Relaxed crystal structures

Fe7Si4O16 (P-1), relaxed in r2SCAN+U:
{"group": "P-1", "cell": {"a": 4.812, "b": 10.384, "c": 6.001, "alpha": 90.89, "beta": 89.92, "gamma": 90.52}, "sites": [["Fe", "1b", 0, 0, 0.5], ["Fe", "1e", 0.5, 0.5, 0], ["Fe", "1h", 0.5, 0.5, 0.5], ["Fe", "2i", 0.9887, 0.2715, 0.2407], ["Fe", "2i", 0.4847, 0.2142, 0.7663], ["Si", "2i", 0.429, 0.0974, 0.2624], ["Si", "2i", 0.9343, 0.4036, 0.7438], ["O", "2i", 0.764, 0.1003, 0.2785], ["O", "2i", 0.2713, 0.408, 0.7473], ["O", "2i", 0.2009, 0.4502, 0.2472], ["O", "2i", 0.7099, 0.0463, 0.7351], ["O", "2i", 0.3078, 0.1875, 0.067], ["O", "2i", 0.2639, 0.1602, 0.4855], ["O", "2i", 0.794, 0.3336, 0.9596], ["O", "2i", 0.793, 0.3379, 0.5219]]}

Fe7Si4O16 (P1), relaxed in r2SCAN+U:
{"group": "P1", "cell": {"a": 4.814, "b": 10.4, "c": 6.003, "alpha": 91.09, "beta": 89.88, "gamma": 90.6}, "sites": [["Fe", "1a", 0, 0, 0.5], ["Fe", "1a", 0.4978, 0.5025, 0.0108], ["Fe", "1a", 0.5003, 0.5044, 0.5131], ["Fe", "1a", 0.9922, 0.2745, 0.2486], ["Fe", "1a", 0.0138, 0.7328, 0.7674], ["Fe", "1a", 0.482, 0.2176, 0.7646], ["Fe", "1a", 0.511, 0.7891, 0.2319], ["Si", "1a", 0.4279, 0.1029, 0.2592], ["Si", "1a", 0.5699, 0.9088, 0.7356], ["Si", "1a", 0.9344, 0.4039, 0.7558], ["Si", "1a", 0.0655, 0.5966, 0.2684], ["O", "1a", 0.7632, 0.1101, 0.275], ["O", "1a", 0.2358, 0.9114, 0.7184], ["O", "1a", 0.2713, 0.4081, 0.7574], ["O", "1a", 0.7287, 0.592, 0.2634], ["O", "1a", 0.1958, 0.4478, 0.2593], ["O", "1a", 0.7941, 0.5469, 0.7663], ["O", "1a", 0.7107, 0.053, 0.7321], ["O", "1a", 0.2898, 0.96, 0.2622], ["O", "1a", 0.3012, 0.1929, 0.0655], ["O", "1a", 0.6842, 0.8201, 0.9327], ["O", "1a", 0.2592, 0.1695, 0.4777], ["O", "1a", 0.7297, 0.8489, 0.5073], ["O", "1a", 0.7984, 0.332, 0.9733], ["O", "1a", 0.2111, 0.6647, 0.0554], ["O", "1a", 0.7949, 0.3365, 0.5325], ["O", "1a", 0.2087, 0.6606, 0.4895]]}
